Relaxed structures: Fddd Sc2Te3(001) on I-42d MgSiAs2(101)

3 cells of Sc2Te3(001) on 4 of MgSiAs2(101), with [010] along [010]; the film is strained by +1.0% and −1.6% in the plane and +0.4% along its normal. The learned potential PET-MAD placed the film on the substrate, for up to three pairs of terminations. DFT then relaxed up to 6 Å on each side of the interface, with the rest of the substrate held and the rest of the film rigid, and the same atoms of each slab alone.

The interface (80 As, 40 Mg, 48 Sc, 40 Si and 72 Te atoms), relaxed in r2SCAN+rVV10:
280
Lattice="-11.8016 0 0 -5.9008 -12.1927 0 0 0 64" pbc="T T F"
As -9.828 -0.301 6.677
As -3.927 -0.301 6.677
Mg -11.098 -2.314 7.518
Mg -5.198 -2.314 7.518
Mg -11.329 -10.824 7.952
Mg -5.428 -10.824 7.952
As -10.174 -8.445 8.259
As -4.273 -8.445 8.259
As -7.553 -2.709 8.45
As -1.652 -2.709 8.45
Si -8.818 -0.719 8.718
Si -2.917 -0.719 8.718
As -10.544 -4.74 9.213
As -4.643 -4.74 9.213
Si -11.491 -6.844 9.288
Si -5.59 -6.844 9.288
As -13.452 -11.037 9.478
As -7.551 -11.037 9.478
Si -14.702 -9.139 10.072
Si -8.801 -9.139 10.072
Si -11.909 -3.018 10.196
Si -6.008 -3.018 10.196
As -13.327 -7.258 10.587
As -7.426 -7.258 10.587
As -10.306 -1.277 10.555
As -4.405 -1.277 10.555
Mg -8.938 -5.226 11.292
Mg -3.037 -5.226 11.292
Mg -11.765 -11.483 11.437
Mg -5.864 -11.483 11.437
As -15.99 -9.545 12.029
As -10.089 -9.545 12.029
As -13.103 -3.482 12.126
As -7.202 -3.482 12.126
Mg -11.802 -7.661 12.702
Mg -5.901 -7.661 12.702
Mg -8.851 -1.565 12.702
Mg -2.95 -1.565 12.702
As -13.277 -11.773 13.534
As -7.376 -11.773 13.534
As -10.326 -5.677 13.534
As -4.426 -5.677 13.534
Si -14.752 -9.995 13.993
Si -8.851 -9.995 13.993
Si -11.802 -3.899 13.993
Si -5.901 -3.899 13.993
As -13.49 -8.114 14.638
As -7.589 -8.114 14.638
As -10.539 -2.018 14.638
As -4.638 -2.018 14.638
Si -14.752 -6.233 15.284
Si -8.851 -6.233 15.284
Si -11.802 -0.137 15.284
Si -5.901 -0.137 15.284
As -16.227 -10.551 15.743
As -10.326 -10.551 15.743
As -13.277 -4.455 15.743
As -7.376 -4.455 15.743
Mg -11.802 -8.567 16.575
Mg -5.901 -8.567 16.575
Mg -8.851 -2.471 16.575
Mg -2.95 -2.471 16.575
As -10.114 -6.686 17.22
As -4.213 -6.686 17.22
As -7.163 -0.59 17.22
As -1.262 -0.59 17.22
Mg -14.752 -10.902 17.866
Mg -8.851 -10.902 17.866
Mg -11.802 -4.805 17.866
Mg -5.901 -4.805 17.866
As -13.277 -8.918 18.697
As -7.376 -8.918 18.697
As -10.326 -2.821 18.697
As -4.426 -2.821 18.697
Si -14.752 -7.139 19.157
Si -8.851 -7.139 19.157
Si -11.802 -1.043 19.157
Si -5.901 -1.043 19.157
As -16.44 -11.355 19.802
As -10.539 -11.355 19.802
As -13.49 -5.258 19.802
As -7.589 -5.258 19.802
Si -11.802 -9.474 20.448
Si -5.901 -9.474 20.448
Si -8.851 -3.377 20.448
Si -2.95 -3.377 20.448
As -10.326 -7.696 20.907
As -4.426 -7.696 20.907
As -7.376 -1.599 20.907
As -1.475 -1.599 20.907
Mg -14.752 -11.808 21.738
Mg -8.851 -11.808 21.738
Mg -11.802 -5.712 21.738
Mg -5.901 -5.712 21.738
As -13.064 -9.927 22.384
As -7.163 -9.927 22.384
As -10.114 -3.831 22.384
As -4.213 -3.831 22.384
Mg -14.752 -8.046 23.029
Mg -8.851 -8.046 23.029
Mg -11.802 -1.949 23.029
Mg -5.901 -1.949 23.029
As -16.227 -12.158 23.861
As -10.326 -12.158 23.861
As -13.277 -6.062 23.861
As -7.376 -6.062 23.861
Si -11.802 -10.38 24.32
Si -5.901 -10.38 24.32
Si -8.851 -4.284 24.32
Si -2.95 -4.284 24.32
As -10.539 -8.499 24.966
As -4.638 -8.499 24.966
As -7.589 -2.403 24.966
As -1.688 -2.403 24.966
Si -11.802 -6.618 25.611
Si -5.901 -6.618 25.611
Si -8.851 -0.522 25.611
Si -2.95 -0.522 25.611
As -13.277 -10.936 26.07
As -7.376 -10.936 26.07
As -10.326 -4.84 26.07
As -4.426 -4.84 26.07
Mg -14.752 -8.952 26.902
Mg -8.851 -8.952 26.902
Mg -11.802 -2.856 26.902
Mg -5.901 -2.856 26.902
As -10.129 -0.923 27.508
As -4.252 -0.909 27.471
As -13.013 -7.099 27.602
As -7.156 -7.095 27.61
Mg -3.032 -5.31 28.195
Mg -8.835 -5.183 28.164
Mg -11.904 -11.369 28.33
Mg -5.986 -11.386 28.324
As -1.602 -3.274 28.853
As -7.445 -3.143 28.94
As -10.391 -9.329 29.08
As -4.511 -9.316 29.061
Si -3.037 -1.444 29.366
Si -8.889 -1.349 29.44
Si -5.913 -7.489 29.611
Si -11.779 -7.449 29.597
As -10.427 -5.604 30.178
As -4.726 -5.548 30.186
Si -14.459 -9.727 30.346
As -7.604 -11.926 30.444
As -13.478 -11.787 30.44
Si -8.652 -9.86 30.457
Si -11.794 -3.675 30.521
Si -5.999 -3.59 30.728
As -10.622 -1.696 30.966
As -4.667 -1.68 30.993
As -13.167 -8.095 31.403
As -7.229 -8.322 31.506
Mg -14.6 -5.884 31.877
Mg -8.514 -6.109 32.045
Mg -2.503 -1.879 32.367
As -12.854 -3.98 32.565
Mg -9.62 -3.301 32.665
As -7.073 -3.985 32.754
Te -15.741 -9.687 34.394
Te -9.61 -9.693 34.39
Sc -6.767 -9.578 34.626
Te -9.879 -5.651 34.56
Te -3.83 -5.641 34.566
Sc -6.843 -1.965 34.578
Te -3.972 -1.568 34.683
Te -9.691 -1.503 34.708
Sc -12.743 -5.456 34.752
Te -12.691 -11.775 36.443
Te -6.777 -11.717 36.515
Sc -9.75 -7.744 36.525
Sc -3.795 -7.722 36.521
Sc -15.603 -11.606 36.568
Sc -9.759 -11.64 36.577
Te -12.668 -7.73 36.555
Te -6.795 -7.575 36.581
Te -6.781 -3.766 36.735
Sc -9.724 -3.582 36.7
Sc -3.826 -3.625 36.657
Te -12.693 -3.45 36.714
Sc -6.784 -9.69 38.617
Sc -12.677 -5.65 38.643
Sc -6.786 -1.529 38.614
Te -15.663 -9.69 38.68
Te -9.704 -9.652 38.682
Te -9.768 -5.681 38.669
Te -3.797 -5.673 38.651
Te -9.701 -1.509 38.697
Te -3.866 -1.531 38.662
Te -12.664 -11.712 40.715
Te -6.802 -11.73 40.719
Te -12.703 -7.665 40.719
Te -6.763 -7.648 40.715
Te -12.664 -3.584 40.715
Te -6.802 -3.601 40.719
Sc -9.732 -11.72 40.762
Sc -3.831 -7.656 40.762
Sc -9.732 -3.592 40.762
Te -15.628 -9.739 42.787
Sc -12.682 -9.691 42.804
Sc -6.782 -9.686 42.774
Te -9.736 -9.636 42.788
Te -9.727 -5.675 42.787
Sc -12.682 -5.622 42.774
Sc -6.781 -5.627 42.804
Te -3.835 -5.572 42.788
Sc -6.782 -1.558 42.774
Te -3.827 -1.61 42.787
Sc -0.88 -1.563 42.804
Te -9.736 -1.508 42.788
Sc -9.73 -11.72 44.814
Sc -3.83 -7.656 44.814
Sc -9.73 -3.592 44.814
Te -12.663 -11.733 44.859
Te -6.801 -11.711 44.86
Te -6.762 -7.668 44.859
Te -12.702 -7.647 44.86
Te -12.663 -3.604 44.859
Te -6.801 -3.583 44.86
Te -15.611 -9.696 46.926
Te -9.757 -9.679 46.926
Te -9.71 -5.632 46.926
Te -3.856 -5.615 46.926
Te -9.757 -1.551 46.926
Te -3.809 -1.568 46.926
Sc -12.683 -9.69 46.971
Sc -6.782 -5.625 46.971
Sc -0.881 -1.561 46.971
Te -12.681 -11.771 48.999
Sc -15.632 -11.717 49.012
Sc -9.731 -11.722 48.985
Te -6.783 -11.668 48.996
Sc -9.732 -7.653 49.012
Te -6.78 -7.707 48.999
Sc -3.831 -7.657 48.985
Te -12.684 -7.603 48.996
Te -12.681 -3.643 48.999
Sc -9.731 -3.593 48.985
Sc -3.831 -3.589 49.012
Te -6.783 -3.539 48.996
Sc -12.684 -9.688 51.024
Sc -6.783 -5.624 51.024
Sc -0.882 -1.56 51.024
Te -15.616 -9.679 51.07
Te -9.751 -9.698 51.068
Te -9.715 -5.615 51.07
Te -3.85 -5.634 51.068
Te -9.751 -1.569 51.068
Te -3.814 -1.551 51.07
Sc -15.635 -11.719 53.093
Te -12.722 -11.722 53.143
Te -6.744 -11.721 53.142
Te -12.645 -7.657 53.142
Sc -9.734 -7.655 53.093
Te -6.821 -7.657 53.143
Te -12.722 -3.593 53.143
Te -6.744 -3.593 53.142
Sc -3.833 -3.591 53.093
Te -9.727 -9.829 55.07
Te -15.645 -9.543 55.068
Te -3.826 -5.764 55.07
Te -9.745 -5.478 55.068
Te -9.727 -1.7 55.07
Te -3.844 -1.414 55.068
Sc -12.684 -9.686 55.272
Sc -6.786 -9.687 55.279
Sc -12.687 -5.623 55.279
Sc -6.784 -5.622 55.272
Sc -6.786 -1.558 55.279
Sc -0.883 -1.557 55.272
Sc -15.638 -11.718 56.78
Sc -9.737 -7.654 56.78
Sc -3.836 -3.589 56.78
Te -12.881 -11.725 57.339
Te -6.589 -11.719 57.334
Te -12.49 -7.654 57.334
Te -6.98 -7.661 57.339
Te -12.881 -3.597 57.339
Te -6.589 -3.59 57.334

The strained slab of Fddd Sc2Te3(001) alone (48 Sc and 72 Te atoms), relaxed in r2SCAN+rVV10:
120
Lattice="-11.8016 0 0 -5.9008 -12.1927 0 0 0 36" pbc="T T F"
Te -15.829 -9.686 6.551
Te -9.524 -9.678 6.551
Te -9.928 -5.621 6.551
Te -3.623 -5.613 6.551
Te -4.026 -1.557 6.551
Te -9.523 -1.549 6.551
Sc -6.775 -9.681 7.067
Sc -12.676 -5.617 7.067
Sc -6.775 -1.553 7.067
Sc -15.626 -11.713 8.607
Sc -9.725 -11.713 8.625
Sc -9.726 -7.648 8.608
Sc -3.824 -7.649 8.625
Sc -9.725 -3.585 8.625
Sc -3.825 -3.584 8.607
Te -6.765 -11.847 8.8
Te -12.685 -11.582 8.802
Te -12.666 -7.782 8.801
Te -6.785 -7.517 8.802
Te -6.765 -3.719 8.801
Te -12.685 -3.453 8.802
Te -15.659 -9.68 10.744
Te -9.692 -9.684 10.744
Te -9.758 -5.616 10.744
Te -3.791 -5.62 10.744
Te -9.691 -1.556 10.744
Te -3.857 -1.552 10.744
Sc -6.775 -9.684 10.797
Sc -12.676 -5.619 10.797
Sc -6.775 -1.555 10.797
Te -12.656 -11.706 12.823
Te -6.795 -11.723 12.827
Te -12.695 -7.659 12.827
Te -6.755 -7.642 12.823
Te -12.656 -3.577 12.823
Te -6.795 -3.595 12.827
Sc -9.725 -11.714 12.87
Sc -3.824 -7.65 12.87
Sc -9.725 -3.585 12.87
Te -15.621 -9.732 14.895
Sc -12.674 -9.685 14.912
Sc -6.774 -9.68 14.882
Te -9.728 -9.63 14.896
Te -9.72 -5.668 14.895
Sc -12.675 -5.616 14.882
Sc -6.773 -5.62 14.912
Te -3.827 -5.566 14.896
Sc -6.774 -1.552 14.882
Te -3.819 -1.604 14.895
Sc -0.872 -1.556 14.912
Te -9.728 -1.501 14.896
Sc -9.723 -11.714 16.922
Sc -3.822 -7.65 16.922
Sc -9.723 -3.586 16.922
Te -12.655 -11.726 16.968
Te -6.794 -11.705 16.968
Te -6.755 -7.662 16.968
Te -12.695 -7.64 16.968
Te -12.655 -3.598 16.968
Te -6.794 -3.576 16.968
Te -15.603 -9.69 19.034
Te -9.749 -9.673 19.034
Te -9.702 -5.626 19.034
Te -3.848 -5.609 19.034
Te -3.801 -1.562 19.034
Te -9.749 -1.544 19.034
Sc -12.675 -9.683 19.079
Sc -6.774 -5.619 19.079
Sc -0.874 -1.555 19.079
Te -12.673 -11.765 21.107
Sc -15.625 -11.711 21.12
Sc -9.724 -11.715 21.093
Te -6.776 -11.661 21.104
Te -6.772 -7.701 21.107
Sc -3.823 -7.651 21.093
Te -12.677 -7.597 21.104
Sc -9.724 -7.647 21.12
Te -12.673 -3.636 21.107
Sc -9.724 -3.587 21.093
Sc -3.823 -3.583 21.12
Te -6.776 -3.533 21.104
Sc -12.676 -9.682 23.132
Sc -6.775 -5.618 23.132
Sc -0.875 -1.553 23.132
Te -15.608 -9.673 23.178
Te -9.744 -9.691 23.176
Te -9.707 -5.608 23.178
Te -3.843 -5.627 23.176
Te -9.744 -1.563 23.176
Te -3.807 -1.544 23.178
Sc -15.627 -11.713 25.201
Te -6.736 -11.715 25.25
Te -12.637 -7.651 25.25
Sc -9.727 -7.649 25.201
Te -6.736 -3.586 25.25
Sc -3.826 -3.584 25.201
Te -12.714 -11.715 25.251
Te -6.814 -7.651 25.251
Te -12.714 -3.587 25.251
Te -9.72 -9.822 27.178
Te -15.638 -9.536 27.175
Te -3.819 -5.758 27.178
Te -9.737 -5.472 27.175
Te -9.719 -1.694 27.178
Te -3.836 -1.408 27.175
Sc -12.677 -9.68 27.38
Sc -6.779 -9.68 27.387
Sc -12.68 -5.616 27.387
Sc -6.776 -5.615 27.38
Sc -6.779 -1.552 27.387
Sc -0.875 -1.551 27.38
Sc -15.63 -11.711 28.888
Sc -9.729 -7.647 28.888
Sc -3.828 -3.583 28.888
Te -12.873 -11.719 29.447
Te -6.582 -11.712 29.442
Te -6.973 -7.655 29.447
Te -12.482 -7.648 29.442
Te -12.873 -3.59 29.447
Te -6.582 -3.584 29.442

The interface (80 As, 40 Mg, 48 Sc, 40 Si and 72 Te atoms), relaxed in r2SCAN+rVV10:
280
Lattice="-11.8016 0 0 -5.9008 -12.1927 0 0 0 64" pbc="T T F"
As -13.824 -7.056 6.987
As -7.923 -7.056 6.987
Mg -8.535 -4.571 7.806
Mg -2.634 -4.571 7.806
As -7.328 -2.211 7.984
As -1.427 -2.211 7.984
Mg -16.807 -10.954 8.074
Mg -10.906 -10.954 8.074
As -9.979 -8.301 8.113
As -4.079 -8.301 8.113
Si -12.011 -6.819 8.637
Si -6.111 -6.819 8.637
Si -8.966 -0.524 8.576
Si -3.065 -0.524 8.576
As -10.77 -4.795 9.121
As -4.87 -4.795 9.121
As -13.353 -10.931 9.298
As -7.452 -10.931 9.298
Si -11.927 -2.855 9.883
Si -6.026 -2.855 9.883
Si -14.597 -9.026 10.027
Si -8.696 -9.026 10.027
As -10.296 -1.226 10.459
As -4.395 -1.226 10.459
As -13.245 -7.211 10.583
As -7.345 -7.211 10.583
Mg -9.017 -5.227 11.194
Mg -3.116 -5.227 11.194
Mg -11.774 -11.468 11.338
Mg -5.873 -11.468 11.338
As -15.982 -9.549 11.886
As -10.082 -9.549 11.886
As -13.085 -3.442 11.895
As -7.184 -3.442 11.895
Mg -11.802 -7.661 12.578
Mg -5.901 -7.661 12.578
Mg -8.851 -1.565 12.578
Mg -2.95 -1.565 12.578
As -13.277 -11.773 13.41
As -7.376 -11.773 13.41
As -10.326 -5.677 13.41
As -4.426 -5.677 13.41
Si -14.752 -9.995 13.869
Si -8.851 -9.995 13.869
Si -11.802 -3.899 13.869
Si -5.901 -3.899 13.869
As -13.49 -8.114 14.514
As -7.589 -8.114 14.514
As -10.539 -2.018 14.514
As -4.638 -2.018 14.514
Si -14.752 -6.233 15.16
Si -8.851 -6.233 15.16
Si -11.802 -0.137 15.16
Si -5.901 -0.137 15.16
As -16.227 -10.551 15.619
As -10.326 -10.551 15.619
As -13.277 -4.455 15.619
As -7.376 -4.455 15.619
Mg -11.802 -8.567 16.451
Mg -5.901 -8.567 16.451
Mg -8.851 -2.471 16.451
Mg -2.95 -2.471 16.451
As -10.114 -6.686 17.096
As -4.213 -6.686 17.096
As -7.163 -0.59 17.096
As -1.262 -0.59 17.096
Mg -14.752 -10.902 17.742
Mg -8.851 -10.902 17.742
Mg -11.802 -4.805 17.742
Mg -5.901 -4.805 17.742
As -13.277 -8.918 18.573
As -7.376 -8.918 18.573
As -10.326 -2.821 18.573
As -4.426 -2.821 18.573
Si -14.752 -7.139 19.033
Si -8.851 -7.139 19.033
Si -11.802 -1.043 19.033
Si -5.901 -1.043 19.033
As -16.44 -11.355 19.678
As -10.539 -11.355 19.678
As -13.49 -5.258 19.678
As -7.589 -5.258 19.678
Si -11.802 -9.474 20.324
Si -5.901 -9.474 20.324
Si -8.851 -3.377 20.324
Si -2.95 -3.377 20.324
As -10.326 -7.696 20.783
As -4.426 -7.696 20.783
As -7.376 -1.599 20.783
As -1.475 -1.599 20.783
Mg -14.752 -11.808 21.615
Mg -8.851 -11.808 21.615
Mg -11.802 -5.712 21.615
Mg -5.901 -5.712 21.615
As -13.064 -9.927 22.26
As -7.163 -9.927 22.26
As -10.114 -3.831 22.26
As -4.213 -3.831 22.26
Mg -14.752 -8.046 22.906
Mg -8.851 -8.046 22.906
Mg -11.802 -1.949 22.906
Mg -5.901 -1.949 22.906
As -16.227 -12.158 23.737
As -10.326 -12.158 23.737
As -13.277 -6.062 23.737
As -7.376 -6.062 23.737
Si -11.802 -10.38 24.197
Si -5.901 -10.38 24.197
Si -8.851 -4.284 24.197
Si -2.95 -4.284 24.197
As -10.539 -8.499 24.842
As -4.638 -8.499 24.842
As -7.589 -2.403 24.842
As -1.688 -2.403 24.842
Si -11.802 -6.618 25.488
Si -5.901 -6.618 25.488
Si -8.851 -0.522 25.488
Si -2.95 -0.522 25.488
As -13.277 -10.936 25.947
As -7.376 -10.936 25.947
As -10.326 -4.84 25.947
As -4.426 -4.84 25.947
Mg -14.752 -8.952 26.778
Mg -8.851 -8.952 26.778
Mg -11.802 -2.856 26.778
Mg -5.901 -2.856 26.778
As -7.118 -7.094 27.427
As -13.117 -6.95 27.413
As -10.118 -0.985 27.463
As -4.234 -1.012 27.489
Mg -11.869 -11.368 28.068
Mg -8.855 -5.259 28.1
Mg -6.032 -11.359 28.158
Mg -3.08 -5.208 28.172
As -10.453 -9.256 28.629
As -16.192 -9.395 28.794
As -7.359 -3.296 28.863
As -1.644 -3.155 28.99
Si -11.747 -7.443 29.234
Si -5.87 -7.624 29.352
Si -8.867 -1.567 29.393
Si -3.157 -1.4 29.608
As -13.449 -11.941 30.051
As -7.93 -11.588 30.122
As -4.579 -5.807 30.227
As -10.514 -5.595 30.259
Si -11.601 -3.542 30.277
Si -14.688 -10.028 30.5
Si -9.163 -9.537 30.519
Si -6.147 -3.979 30.824
As -12.943 -8.383 31.039
As -7.413 -8.084 31.038
As -10.306 -1.926 31.279
As -4.642 -2.144 31.45
Mg -5.943 -11.847 31.72
Mg -8.048 -5.604 31.725
Mg -11.855 -12.015 32.103
As -10.908 -9.405 32.229
Mg -15.235 -7.329 32.16
As -16.137 -9.823 32.284
Te -1.57 -2.995 34.114
Te -7.333 -11.132 34.218
Te -7.334 -2.951 34.184
Sc -10.516 -7.379 34.347
Te -13.388 -7.031 34.332
Te -7.667 -7.016 34.261
Sc -4.418 -2.888 34.25
Te -13.382 -11.155 34.376
Sc -16.241 -10.994 34.609
Te -10.461 -5.074 36.15
Te -4.513 -5.028 36.181
Sc -1.508 -1.011 36.228
Sc -7.448 -9.089 36.286
Sc -13.377 -4.928 36.255
Sc -7.494 -4.934 36.268
Te -10.374 -1.084 36.349
Sc -7.462 -1.018 36.302
Te -4.475 -0.891 36.25
Te -10.405 -9.259 36.391
Sc -13.368 -9.099 36.404
Te -4.512 -8.904 36.455
Te -7.425 -11.135 38.328
Sc -10.416 -7.036 38.325
Te -7.495 -7.036 38.331
Sc -4.495 -2.992 38.3
Te -13.39 -11.16 38.416
Sc -16.308 -11.139 38.375
Te -13.316 -7.008 38.394
Te -7.411 -2.982 38.408
Te -1.584 -2.997 38.376
Te -10.423 -9.096 40.418
Te -4.483 -9.078 40.415
Te -10.384 -5.014 40.415
Te -4.522 -5.031 40.418
Te -10.423 -0.967 40.418
Te -4.483 -0.95 40.415
Sc -13.353 -9.086 40.462
Sc -7.452 -5.022 40.462
Sc -1.552 -0.958 40.462
Te -13.349 -11.169 42.487
Sc -16.303 -11.117 42.474
Sc -10.402 -11.121 42.504
Te -7.456 -11.066 42.487
Sc -10.403 -7.052 42.474
Te -7.448 -7.105 42.487
Sc -4.501 -7.057 42.504
Te -13.357 -7.002 42.487
Sc -10.402 -2.993 42.504
Sc -4.502 -2.988 42.474
Te -1.547 -3.041 42.487
Te -7.456 -2.938 42.487
Sc -13.351 -9.086 44.514
Sc -7.451 -5.022 44.514
Sc -1.55 -0.958 44.514
Te -10.422 -9.077 44.559
Te -4.482 -9.099 44.559
Te -10.383 -5.034 44.559
Te -4.522 -5.013 44.559
Te -4.482 -0.97 44.559
Te -10.422 -0.948 44.559
Te -13.331 -11.127 46.626
Te -7.477 -11.109 46.626
Te -7.43 -7.062 46.626
Te -13.378 -7.045 46.626
Te -7.477 -2.981 46.626
Te -1.529 -2.998 46.626
Sc -10.403 -11.12 46.671
Sc -4.502 -7.055 46.671
Sc -10.403 -2.991 46.671
Sc -13.352 -9.088 48.684
Sc -7.452 -9.083 48.712
Te -4.5 -9.137 48.699
Te -10.404 -9.034 48.696
Te -10.401 -5.073 48.699
Sc -13.353 -5.019 48.712
Sc -7.452 -5.023 48.684
Te -4.503 -4.969 48.696
Sc -7.452 -0.955 48.712
Te -4.5 -1.009 48.699
Sc -1.551 -0.959 48.684
Te -10.404 -0.905 48.696
Sc -10.404 -11.119 50.724
Sc -4.503 -7.054 50.724
Sc -10.404 -2.99 50.724
Te -13.336 -11.109 50.77
Te -7.471 -11.128 50.767
Te -13.372 -7.064 50.767
Te -7.435 -7.045 50.77
Te -7.471 -2.999 50.767
Te -1.535 -2.981 50.77
Te -10.365 -9.087 52.841
Sc -7.455 -9.085 52.792
Te -4.541 -9.088 52.843
Sc -13.355 -5.021 52.792
Te -10.442 -5.023 52.843
Te -4.464 -5.023 52.841
Te -10.365 -0.959 52.841
Sc -7.455 -0.957 52.792
Te -4.541 -0.959 52.843
Te -7.447 -11.259 54.77
Te -13.366 -10.973 54.767
Te -13.348 -7.195 54.77
Te -7.465 -6.908 54.767
Te -7.447 -3.13 54.77
Te -1.564 -2.844 54.767
Sc -16.308 -11.117 54.979
Sc -10.405 -11.116 54.972
Sc -10.408 -7.053 54.979
Sc -4.504 -7.052 54.972
Sc -10.405 -2.988 54.972
Sc -4.507 -2.989 54.979
Sc -7.457 -9.084 56.479
Sc -13.358 -5.019 56.479
Sc -7.457 -0.955 56.479
Te -10.21 -9.085 57.033
Te -4.7 -9.091 57.039
Te -10.601 -5.027 57.039
Te -4.309 -5.02 57.033
Te -10.21 -0.956 57.033
Te -4.7 -0.963 57.039
